Relaxed surfaces of ZnCd3Te4 (P-43m)

Miller indices refer to the conventional cell with roughly a = 6.4 Å. A slab's termination, or an adsorbate's site, needn't be the most stable one. Unless it was free, the lattice is the bulk crystal's, which may come from another functional.

A (110) slab (9 Cd, 12 Te and 3 Zn atoms), relaxed in r2SCAN+rVV10 with the first 8 atoms held:
24
Lattice="6.4064 0 0 0 9.0601 0 0 0 25.8021" pbc="T T F"
Cd 0 0 11.72
Te 4.873 2.362 11.72
Zn 0 4.53 11.72
Te 4.873 6.698 11.72
Te 1.533 4.53 13.888
Cd 3.203 2.265 13.985
Cd 3.203 6.795 13.985
Te 1.533 0 14.082
Te 4.762 2.149 6.96
Te 4.762 6.911 6.96
Cd 5.956 4.53 7.737
Zn 5.963 0 7.78
Cd 3.291 2.268 9.349
Cd 3.291 6.792 9.349
Te 1.585 0 9.398
Te 1.596 4.53 9.603
Te 4.919 2.182 16.221
Te 4.919 6.878 16.221
Zn 0.047 0 16.31
Cd 0.11 4.53 16.36
Cd 2.756 2.229 17.937
Cd 2.756 6.831 17.937
Te 1.279 0 18.617
Te 1.504 4.53 18.794

A (100) slab (6 Cd, 8 Te and 2 Zn atoms), relaxed in r2SCAN+rVV10:
16
Lattice="6.4064 0 0 0 6.4064 0 0 0 27.1929" pbc="T T F"
Cd 3.203 0 8.685
Te 5.157 1.759 8.777
Te 1.25 4.648 8.777
Cd 3.203 3.203 10.33
Zn 0 0 10.389
Te 1.595 1.489 11.929
Te 4.811 4.917 11.929
Cd 0 3.203 13.48
Cd 3.203 0 13.713
Te 4.917 1.595 15.264
Te 1.489 4.811 15.264
Zn 0 0 16.804
Cd 3.203 3.203 16.863
Te 1.759 1.25 18.416
Te 4.648 5.157 18.416
Cd 0 3.203 18.508

A (210) slab (12 Cd, 16 Te and 4 Zn atoms), relaxed in r2SCAN+rVV10 with the first 14 atoms held:
32
Lattice="6.4064 0 0 0 14.3252 0 0 0 27.2727" pbc="T T F"
Cd 3.203 4.298 11.488
Zn 0 11.46 11.488
Te 4.873 13.517 12.173
Te 1.533 6.416 12.296
Cd 0 1.433 12.92
Cd 3.203 8.595 12.92
Te 1.533 10.775 13.544
Te 4.873 3.673 13.667
Zn 0 5.73 14.353
Cd 3.203 12.893 14.353
Te 4.873 7.787 15.038
Te 1.533 0.686 15.161
Cd 3.203 2.865 15.785
Cd 0 10.028 15.785
Te 4.542 1.077 7.847
Cd 6.302 13.574 8.587
Te 4.608 5.105 9.157
Zn 5.794 2.857 9.297
Te 1.681 11.823 9.419
Cd 3.106 14.182 10.041
Cd 5.871 7.115 10.584
Te 1.495 2.159 10.664
Te 4.692 9.579 10.693
Te 1.312 4.874 16.495
Cd 2.683 7.23 16.641
Te 4.844 12.301 16.553
Zn 6.317 0.139 17.221
Te 5.074 2.368 17.911
Cd 2.603 11.56 18.02
Te 1.355 9.15 18.118
Cd 3.123 0.806 18.739
Te 1.146 13.513 19.413

A (331) slab (21 Cd, 28 Te and 7 Zn atoms), relaxed in r2SCAN+rVV10 with the first 24 atoms held:
56
Lattice="9.0601 0 0 4.53 19.746 0 0 0 23.6761" pbc="T T F"
Te 9.06 13.466 10.129
Te 2.362 3.704 10.255
Te 6.698 3.704 10.255
Te 4.53 13.421 10.318
Zn 4.53 5.196 10.607
Cd 9.06 5.196 10.607
Cd 6.795 15.069 10.607
Cd 11.325 15.069 10.607
Te 9.06 19.701 11.599
Te 2.362 9.94 11.725
Te 6.698 9.94 11.725
Te 4.53 19.657 11.788
Cd 2.265 1.559 12.077
Cd 6.795 1.559 12.077
Zn 4.53 11.432 12.077
Cd 9.06 11.432 12.077
Te 4.53 6.191 13.069
Te 6.698 16.175 13.195
Te 11.422 16.175 13.195
Te 9.06 6.146 13.258
Cd 2.265 7.794 13.547
Cd 6.795 7.794 13.547
Zn 4.53 17.667 13.547
Cd 9.06 17.667 13.547
Te 9.06 0.87 7.099
Te 4.53 0.602 7.195
Te 6.914 10.742 7.16
Te 11.206 10.742 7.16
Cd 4.53 11.692 8.115
Cd 2.307 1.833 8.177
Cd 6.753 1.833 8.177
Zn 9.06 11.699 8.184
Te 9.06 7.088 8.63
Te 6.885 17.036 8.683
Te 11.235 17.036 8.683
Te 4.53 6.999 8.755
Zn 9.06 18.443 9.035
Cd 4.53 18.506 9.003
Cd 2.275 8.618 9.054
Cd 6.785 8.618 9.054
Cd 4.53 3.876 14.436
Zn 9.06 3.91 14.418
Cd 6.801 13.788 14.444
Cd 11.319 13.788 14.444
Te 4.53 12.266 14.67
Te 2.152 2.571 14.884
Te 6.908 2.571 14.884
Te 9.06 12.292 14.935
Zn 9.06 9.834 15.845
Cd 6.757 19.686 15.787
Cd 11.364 19.686 15.787
Cd 4.53 9.759 15.882
Te 4.53 18.156 16.159
Te 2.136 8.494 16.326
Te 6.924 8.494 16.326
Te 9.06 18.334 16.337
